Relaxed surfaces of Si2Cu11Au7 (P1)

Miller indices refer to the conventional cell with roughly a = 6.5 Å, b = 6.5 Å, c = 6.5 Å, alpha = 90.0°, beta = 90.0°, gamma = 90.0°. A slab's termination, or an adsorbate's site, needn't be the most stable one. Unless it was free, the lattice is the bulk crystal's, which may come from another functional.

A (001) slab (14 Au, 22 Cu and 4 Si atoms), relaxed in r2SCAN with the first 14 atoms held:
40
Lattice="6.4163 0 0 -0.0171 6.5991 0 0 0 27.0808" pbc="T T F"
Au 3.223 4.612 11.431
Si 4.194 2.111 11.829
Au 5.478 6.333 11.964
Au 2.251 0.419 12.527
Cu 0.955 4.651 12.797
Au -0.004 2.12 13.11
Cu 2.659 2.917 13.442
Cu 4.901 4.296 13.639
Cu 4.347 0.806 14.269
Si 0.153 6.28 14.391
Au 2.717 5.344 14.784
Cu 1.758 1.279 15.125
Au 0.542 3.643 15.387
Au 3.87 2.939 15.774
Cu 5.012 4.746 7.332
Cu 4.548 0.624 7.917
Si 0.289 6.211 8.036
Au 2.655 5.444 8.165
Cu 1.791 1.335 8.585
Au 0.556 3.622 8.758
Au 3.844 2.954 8.882
Cu 5.038 5.415 9.596
Cu 5.983 1.384 9.815
Cu 3.473 0.591 10.206
Cu 1.108 5.865 10.363
Cu 1.716 2.493 10.897
Cu 5.807 3.686 11.12
Cu 5.042 5.478 15.938
Cu 5.931 1.329 16.265
Cu 3.432 0.507 16.774
Cu 1.039 5.912 16.814
Cu 1.664 2.477 17.397
Cu 5.662 3.809 17.606
Au 3.25 4.682 18.089
Si 4.148 2.094 18.4
Au 5.461 6.406 18.482
Au 2.033 0.403 19.052
Cu 0.883 4.677 19.14
Au 6.361 2.258 19.505
Cu 2.429 2.857 19.742

A (001) slab (14 Au, 22 Cu and 4 Si atoms), relaxed in r2SCAN with the first 15 atoms held:
40
Lattice="6.4163 0 0 -0.0171 6.5991 0 0 0 26.6462" pbc="T T F"
Si 4.294 2.082 11.198
Au 5.577 6.303 11.333
Au 2.351 0.39 11.896
Cu 1.054 4.622 12.166
Au 0.095 2.091 12.479
Cu 2.759 2.888 12.811
Cu 5.001 4.267 13.008
Cu 4.446 0.777 13.639
Si 0.252 6.251 13.76
Au 2.817 5.315 14.154
Cu 1.858 1.25 14.494
Au 0.641 3.614 14.756
Au 3.97 2.909 15.143
Cu 5.154 5.438 15.332
Cu 6.031 1.3 15.692
Cu 4.681 0.626 7.342
Si 0.417 6.205 7.486
Au 2.807 5.419 7.636
Cu 1.938 1.33 7.996
Au 0.679 3.635 8.146
Au 3.971 2.93 8.406
Cu 5.157 5.315 8.81
Cu 6.135 1.358 9.217
Cu 3.625 0.505 9.599
Cu 1.206 5.811 9.781
Cu 1.81 2.478 10.293
Cu 5.908 3.675 10.479
Au 3.36 4.563 10.797
Cu 3.552 0.503 16.132
Cu 1.109 5.938 16.187
Cu 1.772 2.365 16.762
Cu 5.808 3.663 16.947
Au 3.208 4.677 17.255
Si 4.335 1.899 17.896
Au 5.53 6.292 17.954
Au 2.216 0.346 18.476
Cu 0.957 4.62 18.585
Au 0.193 2.125 18.978
Cu 2.635 2.874 19.097
Cu 4.86 3.991 19.123

A (10-1) slab (21 Au, 33 Cu and 6 Si atoms), relaxed in r2SCAN with the first 22 atoms held:
60
Lattice="6.4163 0 0 -0.0823 9.262 0 0 0 27.8243" pbc="T T F"
Au 2.467 3.443 11.411
Au 0.775 7.853 11.762
Au 4.103 8.626 11.983
Au 5.711 3.532 12.294
Cu 5.134 6.157 12.541
Cu 6.247 0.892 12.728
Cu 1.188 5.312 12.888
Cu 3.741 1.779 13.002
Cu 2.074 0.083 13.613
Cu 2.892 6.997 13.653
Cu 1.359 2.666 13.777
Au 3.456 4.378 13.885
Au 0.229 7.328 14.45
Cu 4.58 9.078 14.554
Cu 5.387 2.384 14.718
Cu 6.053 4.793 14.721
Si 0.485 0.699 15.261
Si 4.427 6.432 15.365
Au 3.05 1.64 15.641
Cu 1.945 5.564 15.761
Au 2.484 8.124 16.063
Au 0.874 3.272 16.413
Au 0.636 3.09 7.251
Au 4.172 3.886 7.47
Au 5.64 8.056 7.777
Cu 5.068 1.456 8.148
Cu 1.075 0.595 8.246
Cu 6.124 5.423 8.252
Cu 3.679 6.359 8.334
Cu 2.774 2.246 8.92
Cu 2.032 4.651 8.888
Au 3.246 8.893 8.971
Cu 1.298 7.19 9.07
Au 0.254 2.598 9.91
Cu 4.567 4.406 10
Cu 5.982 0.097 10.13
Cu 5.295 6.93 10.12
Si 0.459 5.257 10.613
Si 4.347 1.759 10.673
Au 2.935 6.243 10.975
Cu 1.998 0.83 11.066
Au 4.27 4.095 16.646
Au 5.638 8.325 16.92
Cu 5.235 1.69 17.292
Cu 6.324 5.704 17.288
Cu 1.27 0.731 17.527
Cu 3.784 6.514 17.625
Cu 2.941 2.423 18.094
Cu 2.104 4.765 18.12
Cu 1.204 7.674 18.574
Au 3.535 8.932 18.819
Cu 4.732 4.732 19.206
Cu 6.115 0.301 19.361
Cu 5.354 7.138 19.437
Au 0.154 2.966 19.56
Si 0.52 5.485 19.715
Cu 1.915 1.123 19.94
Si 4.421 1.86 19.855
Au 2.849 6.375 20.092
Au 2.785 3.565 20.471

A (010) slab (14 Au, 22 Cu and 4 Si atoms), relaxed in r2SCAN with the first 16 atoms held:
40
Lattice="6.5294 0 0 -0.0298 6.599 0 0 0 26.4975" pbc="T T F"
Au 4.973 6.255 10.849
Cu 5.893 3.762 11.277
Au 0.716 1.341 11.362
Au 3.881 2.06 11.815
Cu 2.653 6.188 12.088
Au 1.677 3.754 12.524
Si 4.253 4.564 12.785
Cu 0.156 5.881 12.972
Cu 6.061 2.389 13.526
Cu 1.859 1.229 13.717
Au 4.387 0.347 14.082
Cu 3.537 2.949 14.405
Cu 2.187 5.37 14.589
Au 5.5 4.566 15.022
Si 0.268 0.413 15.21
Au 1.246 3.055 15.607
Cu 6.117 2.101 7.429
Cu 1.836 1.073 7.516
Au 4.272 0.297 7.641
Cu 3.523 2.768 8.097
Cu 2.326 5.3 8.282
Au 5.363 4.441 8.441
Si 0.079 6.572 8.488
Au 1.238 3.118 9.162
Cu 5.277 1.982 9.642
Cu 2.771 0.756 9.777
Cu 3.363 4.207 10.311
Cu 0.999 5.463 10.402
Cu 5.243 2.051 15.976
Cu 2.657 0.811 16.139
Cu 3.351 4.259 16.6
Cu 0.985 5.485 16.814
Au 4.872 6.372 17.233
Cu 5.91 3.707 17.665
Au 0.712 1.399 18.045
Au 3.831 2.143 18.234
Cu 2.588 6.342 18.549
Au 1.757 3.874 18.848
Si 4.182 4.6 18.979
Cu 6.468 5.633 19.126

A (100) slab (14 Au, 22 Cu and 4 Si atoms), relaxed in r2SCAN with the first 15 atoms held:
40
Lattice="6.4163 0 0 -0.0994 6.5286 0 0 0 26.8607" pbc="T T F"
Au 5.611 4.541 11.108
Si 0.386 0.439 11.171
Cu 1.26 2.877 11.531
Cu 5.288 2.008 11.991
Au 2.95 0.829 12.109
Au 3.357 4.001 12.827
Cu 1.088 5.366 12.793
Cu 5.035 6.207 13.152
Cu 5.954 3.696 13.709
Au 0.775 1.423 13.812
Au 4.103 1.808 14.519
Cu 2.793 6.004 14.53
Cu 1.845 3.496 14.989
Si 4.328 4.388 15.329
Au 0.129 5.668 15.325
Au 1.19 1.584 7.295
Cu 6.03 3.55 7.47
Au 3.991 1.995 7.967
Cu 2.797 6.155 7.986
Cu 2.01 3.82 8.19
Au 0.102 5.831 8.491
Si 4.337 4.551 8.73
Cu 6.113 2.217 9.574
Cu 2.016 1.197 9.673
Cu 4.55 0.267 9.999
Cu 3.651 2.889 10.405
Au 2.249 5.103 10.426
Cu 6.161 2.278 16.113
Cu 1.96 1.126 16.167
Cu 4.596 0.305 16.682
Cu 3.634 2.731 16.932
Au 2.457 5.122 16.983
Au 5.645 4.366 17.646
Si 0.37 0.55 17.898
Cu 1.251 2.844 18.086
Cu 5.202 2.049 18.722
Au 2.823 0.883 18.792
Cu 1.089 5.279 19.184
Cu 4.934 6.175 19.248
Au 3.358 3.898 19.347

A (01-1) slab (21 Au, 33 Cu and 6 Si atoms), relaxed in r2SCAN with the first 24 atoms held:
60
Lattice="6.5991 0 0 0.0129 9.0844 0 0 0 27.7037" pbc="T T F"
Au 3.046 3.048 11.303
Au 2.068 8.485 11.371
Si 0.408 4.029 11.721
Si 4.571 7.529 11.788
Cu 6.189 0.065 12.419
Cu 5.413 2.394 12.355
Au 4.567 5.066 12.491
Au 0.353 6.532 12.624
Au 1.35 1.965 13.288
Au 3.759 0.456 13.424
Cu 2.039 4.62 13.403
Cu 2.958 6.897 13.445
Cu 1.246 8.576 14.149
Cu 3.777 2.974 14.176
Au 6.275 3.92 14.514
Cu 5.386 7.715 14.521
Cu 5.893 1.209 14.809
Cu 4.245 5.434 15.236
Cu 0.789 6.292 15.264
Cu 2.404 1.271 15.653
Au 3.075 7.67 15.914
Au 2.084 4.024 15.983
Si 0.437 8.652 16.332
Si 4.587 3.067 16.399
Si 0.179 8.484 7.467
Si 4.689 2.784 7.608
Au 4.43 0.298 7.806
Au 0.38 1.892 7.943
Cu 6.191 4.497 7.879
Cu 5.299 6.773 7.866
Au 1.353 6.43 8.476
Au 3.654 4.846 8.679
Cu 2.863 2.209 8.845
Cu 2.032 9.04 8.761
Cu 1.246 3.956 9.517
Cu 3.687 7.375 9.565
Cu 5.367 3.137 9.99
Au 6.259 8.315 9.985
Cu 5.879 5.653 10.164
Cu 4.226 0.808 10.594
Cu 0.755 1.661 10.623
Cu 2.357 5.714 10.994
Cu 6.268 4.673 17.001
Cu 5.428 7.013 17.004
Au 4.62 0.531 17.208
Au 0.356 2.079 17.228
Au 1.424 6.434 17.816
Cu 2.048 0.086 17.908
Cu 2.883 2.47 17.978
Au 4.126 4.969 18.349
Cu 3.779 7.53 18.902
Cu 0.803 4.047 19.065
Cu 5.226 2.537 19.184
Cu 6.054 6.42 19.432
Cu 1.019 1.637 19.762
Cu 3.371 0.832 19.856
Au 5.684 9.022 19.906
Cu 2.332 5.732 20.098
Au 1.566 8.124 20.245
Au 2.944 3.304 20.398

A (011) slab (21 Au, 33 Cu and 6 Si atoms), relaxed in r2SCAN with the first 20 atoms held:
60
Lattice="6.5991 0 0 0.0461 9.2237 0 0 0 27.0977" pbc="T T F"
Cu 5.36 7.165 11.652
Au 3.049 8.557 11.721
Cu 3.735 2.204 11.844
Si 4.545 4.429 11.79
Cu 5.37 0.373 12.393
Cu 2.933 6.074 12.45
Au 1.308 1.299 12.838
Au 0.327 5.248 12.801
Cu 0.763 7.882 13.088
Cu 5.851 2.807 13.62
Cu 2.362 3.651 13.573
Cu 4.219 7.84 13.944
Au 3.717 1.409 14.349
Au 4.541 5.089 14.264
Cu 6.146 0.396 14.722
Cu 2.013 5.992 14.727
Cu 1.191 2.116 15.326
Si 0.382 4.301 15.288
Au 6.249 7.091 15.446
Au 2.059 8.562 15.368
Au 3.141 4.117 7.361
Cu 3.824 6.885 7.435
Si 4.601 9.121 7.391
Cu 5.114 2.369 7.464
Cu 2.797 1.523 7.782
Cu 5.515 4.924 7.877
Au 0.345 0.657 8.096
Au 1.299 5.947 8.236
Cu 0.8 3.263 8.472
Cu 5.903 7.501 8.903
Cu 2.412 8.37 8.899
Cu 4.181 3.309 9.549
Au 4.548 0.559 9.792
Au 3.745 6.14 9.858
Cu 1.997 1.44 10.11
Cu 6.198 5.086 10.171
Cu 1.207 6.842 10.747
Si 0.405 9.01 10.72
Au 6.264 2.545 10.901
Au 2.019 4.027 10.855
Cu 5.303 2.462 16.185
Au 3.011 3.875 16.284
Cu 3.763 6.778 16.376
Si 4.581 8.989 16.382
Cu 5.37 4.923 16.938
Cu 2.942 1.396 17.037
Au 0.343 0.535 17.285
Au 1.322 5.942 17.363
Cu 0.662 3.242 17.535
Cu 2.523 8.311 18.22
Cu 5.802 7.408 18.267
Cu 4.235 3.186 18.572
Au 4.572 0.498 18.948
Au 3.766 5.933 18.887
Cu 6.114 4.923 19.263
Cu 2.196 1.451 19.363
Au 1.938 4.096 19.699
Cu 1.235 6.816 19.749
Si 0.458 9.044 19.702
Au 6.409 2.348 19.881

A (11-1) slab (21 Au, 33 Cu and 6 Si atoms), relaxed in r2SCAN with the first 20 atoms held:
60
Lattice="9.0844 0 0 -4.471 8.0317 0 0 0 25.1191" pbc="T T F"
Au 0.694 3.547 10.939
Au 2.647 5.624 10.899
Cu 3.405 3.068 10.964
Cu -0.009 6.119 11.386
Si 1.549 1.084 11.514
Cu 5.12 5.037 11.538
Cu -2.288 6.845 11.946
Au 4.012 0.68 12.09
Cu -1.679 4.025 12.19
Au 4.152 7.52 12.394
Cu 6.683 1.454 12.466
Si 5.045 3.121 12.861
Cu -0.074 2.055 12.966
Cu 1.634 7.1 13.018
Cu 3.339 5.13 13.44
Au 0.587 4.676 13.524
Au 2.542 2.554 13.567
Au -3.061 5.522 14.034
Cu 1.362 0.182 14.22
Cu -0.827 6.872 14.152
Au 5.311 6.136 7.224
Au 2.487 0.274 7.293
Cu -1.149 5.85 7.485
Cu -0.09 0.669 7.738
Si 6.255 3.851 7.791
Cu 0.54 7.779 7.824
Au -0.312 3.282 8.077
Cu 6.765 1.573 8.184
Au 4.182 2.254 8.338
Cu 2.895 6.759 8.383
Cu 2.216 4.091 8.653
Si 0.655 5.763 9.004
Cu 1.664 1.77 9.239
Cu 4.51 4.697 9.211
Cu -1.163 7.724 9.727
Au -3.898 7.293 9.799
Au -1.882 5.07 9.871
Au 6.032 0.149 10.231
Cu -0.828 1.521 10.328
Cu 5.912 2.806 10.436
Au 7.158 3.019 14.639
Cu 7.871 0.37 14.735
Au 5.15 0.912 14.689
Cu 4.491 3.477 15.157
Cu 0.505 2.352 15.263
Si 1.644 6.534 15.264
Cu 2.186 4.23 15.561
Cu 2.831 1.291 16.118
Au 4.188 6.097 16.17
Cu -2.342 6.894 16.271
Au -0.525 4.964 16.371
Si 0.473 0.5 16.726
Cu 6.101 4.401 16.782
Cu 0.068 7.473 16.806
Cu -1.245 2.503 17.118
Au 5.222 1.981 17.312
Au 7.134 0.043 17.393
Cu 3.652 3.92 17.493
Cu 1.738 5.602 17.506
Au 1.308 2.892 17.654

A (-111) slab (21 Au, 33 Cu and 6 Si atoms), relaxed in r2SCAN with the first 20 atoms held:
60
Lattice="9.2238 0 0 4.5655 8.0058 0 0 0 24.9336" pbc="T T F"
Au 1.817 2.448 10.853
Au 3.828 4.516 10.864
Cu 10.302 4.975 10.937
Si 4.604 1.923 11.407
Cu 8.512 2.915 11.411
Cu 12.074 6.874 11.442
Cu 6.784 1.227 11.841
Cu 6.103 3.795 12.144
Au 9.591 7.202 12.103
Au 0.335 0.515 12.28
Cu 6.717 6.542 12.407
Cu 2.904 0.905 12.79
Cu 8.539 4.876 12.889
Si 4.488 5.914 12.905
Cu 10.244 2.872 13.425
Au 3.657 3.384 13.421
Cu 10.972 5.333 13.474
Cu 5.243 1.264 13.944
Au 7.601 2.538 13.958
Au 12.044 7.704 14.08
Au 11.205 7.802 7.24
Au 8.486 1.908 7.263
Cu 5.796 2.234 7.533
Si 4.529 7.354 7.722
Cu 4.097 0.278 7.78
Cu 7.372 4.185 7.848
Au 4.853 4.691 8.132
Cu 6.751 6.64 8.104
Cu 1.633 1.172 8.307
Au 9.52 5.826 8.299
Cu 11.441 3.93 8.629
Cu 3.957 2.315 9.13
Si 9.236 3.385 9.1
Cu 12.088 6.238 9.084
Cu 5.715 0.284 9.708
Au 8.379 0.754 9.789
Cu 6.366 2.806 9.855
Cu 5.268 6.642 10.214
Au 7.596 7.982 10.21
Au 7.549 5.158 10.335
Au 6.347 4.989 14.53
Au 8.356 7.111 14.599
Cu 5.585 7.592 14.653
Cu 2.757 1.471 15.116
Si 9.122 4.66 15.133
Cu 3.84 5.485 15.105
Cu 11.28 3.825 15.472
Au 9.349 1.772 16.149
Cu 10.617 6.584 16.132
Cu 6.676 1.069 16.177
Au 4.987 3.037 16.195
Cu 7.486 3.647 16.547
Cu 13.126 7.398 16.624
Si 4.405 0.468 16.733
Cu 5.629 5.574 16.978
Cu 6.414 7.933 16.959
Au 8.183 6.091 17.331
Cu 9.841 4.101 17.392
Au 3.087 5.093 17.532
Au 2.631 2.315 17.588

A (101) slab (21 Au, 33 Cu and 6 Si atoms), relaxed in r2SCAN with the first 20 atoms held:
60
Lattice="6.4163 0 0 -0.1165 9.3036 0 0 0 27.4848" pbc="T T F"
Cu 4.918 7.324 11.741
Au 2.734 8.875 11.822
Cu 3.542 2.209 11.989
Si 4.211 4.498 11.985
Cu 5.188 0.486 12.575
Cu 2.676 6.204 12.569
Cu 1.16 1.424 12.867
Au 0.013 5.403 12.891
Au 0.559 8.086 13.444
Au 5.512 2.898 13.749
Au 2.268 3.782 13.67
Au 3.887 7.856 14.215
Au 3.258 1.298 14.578
Cu 4.364 5.28 14.64
Cu 1.775 6.218 14.917
Cu 5.854 0.458 14.984
Cu 0.989 2.285 15.523
Si 0.187 4.564 15.515
Cu 5.949 7.094 15.735
Cu 1.629 8.713 15.744
Cu 4.779 2.558 7.341
Au 2.875 4.399 7.325
Si 4.199 0.046 7.547
Cu 3.504 6.942 7.481
Cu 2.542 1.737 7.861
Cu 5.218 5.16 7.954
Au 0.057 0.826 8.114
Cu 1.157 5.996 8.512
Au 0.603 3.439 8.662
Au 2.111 8.55 8.907
Au 5.566 7.604 8.976
Au 3.954 3.246 9.681
Cu 4.481 0.619 10.049
Au 3.313 6.113 10.009
Cu 1.856 1.613 10.267
Cu 5.875 5.133 10.332
Cu 0.956 7.01 10.897
Si 0.182 9.273 10.914
Cu 6.066 2.493 11.1
Cu 1.718 4.146 11.055
Cu 4.887 2.558 16.387
Au 2.781 4.194 16.46
Cu 3.436 6.892 16.639
Si 4.094 9.153 16.604
Cu 5.069 5.144 17.203
Cu 2.69 1.543 17.251
Au 0.119 0.588 17.433
Cu 1.059 6.125 17.473
Au 0.506 3.371 17.898
Au 2.275 8.454 18.54
Au 5.311 7.492 18.577
Cu 4.448 0.667 19.079
Au 3.916 3.175 19.062
Au 3.194 5.829 19.182
Cu 2 1.57 19.643
Cu 5.726 4.98 19.607
Si 0.208 9.206 19.944
Cu 0.939 6.768 19.972
Cu 6.122 2.238 20.072
Cu 1.566 4.09 20.08

A (1-11) slab (21 Au, 33 Cu and 6 Si atoms), relaxed in r2SCAN with the first 20 atoms held:
60
Lattice="9.0844 0 0 -4.4523 8.0693 0 0 0 25.0747" pbc="T T F"
Cu 3.114 5.352 10.9
Au -3.597 6.691 10.881
Au 5.38 3.875 11.052
Cu -0.952 3.798 11.508
Au -0.289 1.18 11.565
Au 1.732 3.105 11.672
Si 6.333 1.582 12.142
Cu 0.829 5.616 12.074
Cu 2.382 0.561 12.162
Cu 0.258 7.954 12.555
Au -1.644 6.015 12.845
Au 2.874 7.218 12.816
Cu 3.966 2.53 12.898
Cu 4.784 5.387 13.143
Cu 6.427 3.517 13.503
Cu 2.505 4.611 13.632
Si -3.707 7.686 13.591
Cu 1.684 2.005 14.135
Au -0.139 3.958 14.111
Cu 8.189 1.417 14.194
Au 0.64 3.978 7.257
Au 0.936 1.166 7.411
Cu 7.709 2.312 7.554
Au -0.319 6.575 7.811
Au 6.095 0.386 7.906
Cu 3.502 0.999 7.968
Cu 5.291 2.85 8.306
Si -2.738 7.009 8.331
Cu 2.289 5.951 8.376
Cu 4.687 5.338 8.748
Au 2.88 3.415 8.901
Au -1.886 4.535 8.883
Cu 3.951 7.81 8.987
Cu 0.17 2.742 9.479
Cu 1.808 0.865 9.835
Cu 6.95 1.9 9.876
Si 0.725 5.023 9.861
Au 4.305 1.342 10.424
Cu -0.911 6.814 10.443
Cu 1.681 7.398 10.397
Au 5.529 1.255 14.646
Cu -1.352 8.052 14.714
Au 0.917 6.534 14.815
Au 4.312 3.73 15.203
Cu 3.702 6.493 15.204
Au -2.69 5.714 15.37
Cu 0.79 0.256 15.858
Cu 7.063 3.163 15.889
Si 1.844 4.193 16.007
Cu 0.265 2.545 16.375
Cu -0.411 5.146 16.646
Au 2.789 1.742 16.828
Au 7.385 0.687 16.852
Cu 0.322 8.056 16.893
Cu 2.037 6.203 17.187
Si 5.302 2.3 17.285
Cu -1.923 7.189 17.284
Cu 6.117 4.537 17.644
Cu 3.619 4.209 17.654
Au 4.584 6.626 17.683

A (001) slab (14 Au, 22 Cu and 4 Si atoms), relaxed in RPBE with the first 20 atoms held:
40
Lattice="6.5614 0 0 -0.0092 6.7328 0 0 0 26.9193" pbc="T T F"
Cu 4.792 0.644 6.076
Si 0.42 6.332 6.263
Au 2.857 5.554 6.37
Cu 1.952 1.371 6.747
Au 0.691 3.736 6.923
Au 4.027 3.001 7.177
Cu 5.252 5.422 7.589
Cu 6.255 1.408 8.014
Cu 3.697 0.536 8.398
Cu 1.232 5.96 8.587
Cu 1.843 2.535 9.118
Cu 6.016 3.753 9.31
Au 3.412 4.678 9.637
Si 4.394 2.12 10.04
Au 5.71 6.432 10.173
Au 2.406 0.396 10.753
Cu 1.082 4.72 11.029
Au 0.093 2.127 11.346
Cu 2.832 2.941 11.68
Cu 5.119 4.354 11.889
Cu 4.539 0.834 12.526
Si 0.247 6.389 12.632
Au 2.897 5.445 13.07
Cu 1.893 1.264 13.387
Au 0.689 3.707 13.629
Au 4.026 2.989 14.105
Cu 5.282 5.568 14.245
Cu 6.142 1.352 14.614
Cu 3.625 0.532 15.091
Cu 1.137 6.063 15.134
Cu 1.783 2.428 15.714
Cu 5.957 3.743 15.881
Au 3.298 4.794 16.242
Si 4.478 1.938 16.882
Au 5.666 6.425 16.941
Au 2.272 0.363 17.478
Cu 0.994 4.714 17.577
Au 0.217 2.169 17.998
Cu 2.728 2.921 18.095
Cu 4.997 4.069 18.129

A (001) slab (14 Au, 22 Cu and 4 Si atoms), relaxed in RPBE with the first 20 atoms held:
40
Lattice="6.5614 0 0 -0.0092 6.7328 0 0 0 26.9193" pbc="T T F"
Cu 2.722 2.903 6.308
Cu 4.99 4.051 6.27
Au 0.214 2.149 6.409
Cu 0.994 4.691 6.842
Au 2.269 0.341 6.941
Si 4.47 1.905 7.512
Au 5.668 6.403 7.471
Au 3.301 4.769 8.182
Cu 5.932 3.712 8.513
Cu 1.803 2.418 8.693
Cu 3.632 0.519 9.329
Cu 1.143 6.041 9.28
Cu 6.161 1.327 9.792
Cu 5.278 5.544 10.165
Au 4.048 2.968 10.348
Au 0.659 3.679 10.753
Cu 1.89 1.264 11.02
Au 2.881 5.418 11.36
Si 0.26 6.376 11.77
Cu 4.544 0.787 11.889
Cu 5.121 4.315 12.522
Cu 2.804 2.939 12.735
Au 0.118 2.096 13.088
Cu 1.06 4.712 13.383
Au 2.428 0.375 13.665
Au 5.627 6.404 14.231
Si 4.382 2.098 14.332
Au 3.409 4.624 14.801
Cu 6.006 3.722 15.104
Cu 1.828 2.504 15.309
Cu 1.199 5.94 15.797
Cu 3.684 0.539 16.024
Cu 6.243 1.381 16.397
Cu 5.239 5.405 16.817
Au 4.023 2.983 17.263
Au 0.672 3.72 17.49
Cu 1.939 1.359 17.676
Au 2.841 5.54 18.028
Si 0.411 6.312 18.137
Cu 4.784 0.621 18.339

A (001) slab with H added as an adsorbate (14 Au, 22 Cu, 1 H and 4 Si atoms), relaxed in RPBE with the first 20 atoms held:
41
Lattice="6.5614 0 0 -0.0092 6.7328 0 0 0 26.9193" pbc="T T F"
Cu 4.792 0.644 6.076
Si 0.42 6.332 6.263
Au 2.857 5.554 6.37
Cu 1.952 1.371 6.747
Au 0.691 3.736 6.923
Au 4.027 3.001 7.177
Cu 5.252 5.422 7.589
Cu 6.255 1.408 8.014
Cu 3.697 0.536 8.398
Cu 1.232 5.96 8.587
Cu 1.843 2.535 9.118
Cu 6.016 3.753 9.31
Au 3.412 4.678 9.637
Si 4.394 2.12 10.04
Au 5.71 6.432 10.173
Au 2.406 0.396 10.753
Cu 1.082 4.72 11.029
Au 0.093 2.127 11.346
Cu 2.832 2.941 11.68
Cu 5.119 4.354 11.889
Cu 4.531 0.822 12.524
Si 0.264 6.39 12.636
Au 2.876 5.433 13.058
Cu 1.89 1.281 13.397
Au 0.664 3.692 13.673
Au 4.063 2.993 14.095
Cu 5.276 5.568 14.224
Cu 6.152 1.35 14.623
Cu 3.622 0.521 15.053
Cu 1.109 6.062 15.152
Cu 1.863 2.495 15.762
Cu 5.91 3.821 15.95
Au 3.262 4.808 16.214
Si 4.406 2.021 16.8
Au 5.589 6.453 16.932
Au 2.296 0.416 17.459
Cu 0.96 4.774 17.584
Au 0.205 2.193 17.887
Cu 2.724 2.969 18.283
Cu 4.928 4.083 18.271
H 3.688 3.804 19.343

A (001) slab with H added as an adsorbate (14 Au, 22 Cu, 1 H and 4 Si atoms), relaxed in RPBE with the first 20 atoms held:
41
Lattice="6.5614 0 0 -0.0092 6.7328 0 0 0 26.9193" pbc="T T F"
Cu 2.722 2.903 6.308
Cu 4.99 4.051 6.27
Au 0.214 2.149 6.409
Cu 0.994 4.691 6.842
Au 2.269 0.341 6.941
Si 4.47 1.905 7.512
Au 5.668 6.403 7.471
Au 3.301 4.769 8.182
Cu 5.932 3.712 8.513
Cu 1.803 2.418 8.693
Cu 3.632 0.519 9.329
Cu 1.143 6.041 9.28
Cu 6.161 1.327 9.792
Cu 5.278 5.544 10.165
Au 4.048 2.968 10.348
Au 0.659 3.679 10.753
Cu 1.89 1.264 11.02
Au 2.881 5.418 11.36
Si 0.26 6.376 11.77
Cu 4.544 0.787 11.889
Cu 5.125 4.332 12.522
Cu 2.811 2.943 12.727
Au 0.128 2.115 13.078
Cu 1.073 4.712 13.403
Au 2.4 0.387 13.688
Au 5.678 6.434 14.247
Si 4.401 2.107 14.303
Au 3.458 4.641 14.785
Cu 6.02 3.707 15.127
Cu 1.836 2.529 15.317
Cu 1.218 5.865 15.807
Cu 3.729 0.549 15.984
Cu 6.281 1.357 16.532
Cu 5.292 5.452 16.843
Au 4.065 3.014 17.217
Au 0.68 3.706 17.512
Cu 2.009 1.355 17.663
Au 2.846 5.504 17.968
Si 0.436 6.31 18.228
Cu 4.636 0.667 18.305
H 0.188 6.418 19.721

A (001) slab with O added as an adsorbate (14 Au, 22 Cu, 1 O and 4 Si atoms), relaxed in RPBE with the first 20 atoms held:
41
Lattice="6.5614 0 0 -0.0092 6.7328 0 0 0 26.9193" pbc="T T F"
Cu 2.722 2.903 6.308
Cu 4.99 4.051 6.27
Au 0.214 2.149 6.409
Cu 0.994 4.691 6.842
Au 2.269 0.341 6.941
Si 4.47 1.905 7.512
Au 5.668 6.403 7.471
Au 3.301 4.769 8.182
Cu 5.932 3.712 8.513
Cu 1.803 2.418 8.693
Cu 3.632 0.519 9.329
Cu 1.143 6.041 9.28
Cu 6.161 1.327 9.792
Cu 5.278 5.544 10.165
Au 4.048 2.968 10.348
Au 0.659 3.679 10.753
Cu 1.89 1.264 11.02
Au 2.881 5.418 11.36
Si 0.26 6.376 11.77
Cu 4.544 0.787 11.889
Cu 5.102 4.292 12.542
Cu 2.782 2.957 12.723
Au 0.142 2.108 13.079
Cu 1.066 4.721 13.408
Au 2.447 0.375 13.695
Au 5.654 6.412 14.206
Si 4.386 2.112 14.26
Au 3.411 4.621 14.833
Cu 6.01 3.682 15.125
Cu 1.85 2.482 15.319
Cu 1.206 5.958 15.809
Cu 3.825 0.58 16.022
Cu 6.335 1.301 16.495
Cu 5.354 5.463 16.787
Au 4.195 2.992 17.244
Au 0.718 3.676 17.486
Cu 2.104 1.331 17.64
Au 2.921 5.46 17.938
Si 0.577 6.218 18.248
Cu 4.69 0.66 18.475
O 6.229 6.722 19.482
